Relaxed surfaces of LiSr7Ir16O48 (P31m)

Miller indices refer to the conventional cell with roughly a = 10.5 Å, c = 10.5 Å. A slab's termination, or an adsorbate's site, needn't be the most stable one. Unless it was free, the lattice is the bulk crystal's, which may come from another functional.

A (0001) slab (16 Ir, 1 Li, 48 O and 7 Sr atoms, net moment 9.4 μB), relaxed in r2SCAN with the first 28 atoms held:
72
Lattice="10.4472 0 0 5.2049 9.1733 0 0 0 25.8826" pbc="T T F"
O 6.212 1.683 11.335
O 8.794 2.928 11.311
O 3.597 6.269 11.331
O 8.831 6.294 11.339
O 11.47 7.438 11.341
O 8.495 0.01 11.411
O 0.988 1.693 11.374
O 3.611 2.889 11.352
O 5.864 4.569 11.372
O 11.081 4.585 11.388
O 6.193 7.469 11.374
O 8.445 9.163 11.392
Sr 2.607 4.571 12.934
Sr 7.852 4.609 12.935
Sr 10.457 9.141 12.921
Sr 0.027 0.003 12.959
O 4.277 1.688 14.519
O 9.472 1.752 14.514
O 1.634 2.822 14.496
O 6.911 2.857 14.518
O 4.595 4.578 14.493
O 9.867 4.582 14.504
O 6.878 6.333 14.503
O 12.107 6.31 14.519
O 4.258 7.4 14.501
O 9.474 7.419 14.504
O 7.259 9.167 14.506
O 12.401 9.17 14.513
Sr 7.843 4.623 8.186
Sr 13.041 4.616 8.157
O 4.671 4.594 9.139
O 9.933 4.569 9.142
Li 5.219 9.172 9.09
O 6.851 2.832 9.201
O 6.809 6.352 9.231
O 12.082 6.375 9.213
O 9.36 7.323 9.234
O 1.911 0.022 9.28
O 4.245 1.707 9.287
O 9.524 1.656 9.29
O 1.655 2.86 9.253
O 4.287 7.512 9.289
O 12.5 9.167 9.253
Ir 2.64 1.51 10.323
Ir 7.843 1.496 10.305
Ir 5.241 3.048 10.299
Ir 10.466 3.049 10.336
Ir 5.233 6.103 10.334
Ir 10.453 6.116 10.3
Ir 7.833 7.678 10.31
Ir 13.08 7.69 10.313
Ir 2.625 1.522 15.571
Ir 7.871 1.522 15.575
Ir 5.245 3.069 15.553
Ir 10.472 3.064 15.594
Ir 5.248 6.095 15.58
Ir 10.467 6.088 15.572
Ir 7.849 7.638 15.575
Ir 13.094 7.638 15.566
O 6.213 1.721 16.622
O 1.048 1.783 16.584
O 3.652 2.795 16.574
O 8.872 2.78 16.593
O 5.824 4.57 16.566
O 11.037 4.585 16.594
O 3.649 6.382 16.58
O 8.885 6.39 16.601
O 6.264 7.365 16.58
O 11.448 7.43 16.628
O 8.492 9.17 16.641
O 13.614 9.168 16.595
Sr 10.482 9.154 17.831

A (0001) slab (16 Ir, 1 Li, 48 O and 7 Sr atoms, net moment 3.9 μB), relaxed in r2SCAN with the first 28 atoms held:
72
Lattice="10.4472 0 0 5.2049 9.1733 0 0 0 25.0404" pbc="T T F"
O 0.988 1.693 10.531
O 6.212 1.683 10.492
O 3.611 2.889 10.509
O 8.794 2.928 10.468
O 5.864 4.569 10.529
O 11.081 4.585 10.544
O 3.597 6.269 10.487
O 8.831 6.294 10.496
O 11.47 7.438 10.497
O 6.193 7.469 10.531
O 8.445 9.163 10.548
O 8.495 0.01 10.567
Sr 0.027 0.003 12.116
Sr 2.607 4.571 12.091
Sr 7.852 4.609 12.092
Sr 10.457 9.141 12.078
O 4.595 4.578 13.65
O 4.277 1.688 13.675
O 9.472 1.752 13.671
O 1.634 2.822 13.653
O 6.911 2.857 13.675
O 9.867 4.582 13.661
O 6.878 6.333 13.66
O 12.107 6.31 13.676
O 4.258 7.4 13.658
O 9.474 7.419 13.661
O 7.259 9.167 13.663
O 12.401 9.17 13.67
Li 0.026 0.005 7.929
O 6.828 2.764 8.439
O 4.695 4.592 8.425
O 9.925 4.571 8.421
O 12.067 6.39 8.443
O 9.528 1.646 8.484
O 4.196 1.774 8.475
O 1.622 2.811 8.482
O 6.844 6.355 8.472
O 9.424 7.39 8.474
O 4.312 7.522 8.482
O 7.116 9.17 8.469
O 12.51 9.163 8.458
Ir 5.241 3.067 9.433
Ir 10.471 6.093 9.433
Ir 2.623 1.514 9.471
Ir 7.848 1.514 9.454
Ir 10.46 3.074 9.454
Ir 5.238 6.089 9.451
Ir 7.84 7.647 9.462
Ir 13.08 7.654 9.454
Ir 2.626 1.503 14.726
Ir 7.877 1.49 14.723
Ir 5.256 3.049 14.687
Ir 10.472 3.046 14.729
Ir 5.241 6.107 14.714
Ir 10.469 6.111 14.716
Ir 7.834 7.654 14.731
Ir 13.112 7.652 14.725
O 1.103 1.879 15.819
O 8.88 2.777 15.839
O 3.637 6.338 15.83
O 6.297 7.266 15.816
O 13.538 9.158 15.831
O 6.277 1.81 15.865
O 3.685 2.762 15.857
O 5.775 4.558 15.862
O 10.945 4.583 15.896
O 8.906 6.444 15.882
O 11.513 7.315 15.882
O 8.413 9.165 15.851
Sr 7.872 4.598 16.747
Sr 2.616 4.548 16.767
Sr 10.494 9.147 16.769
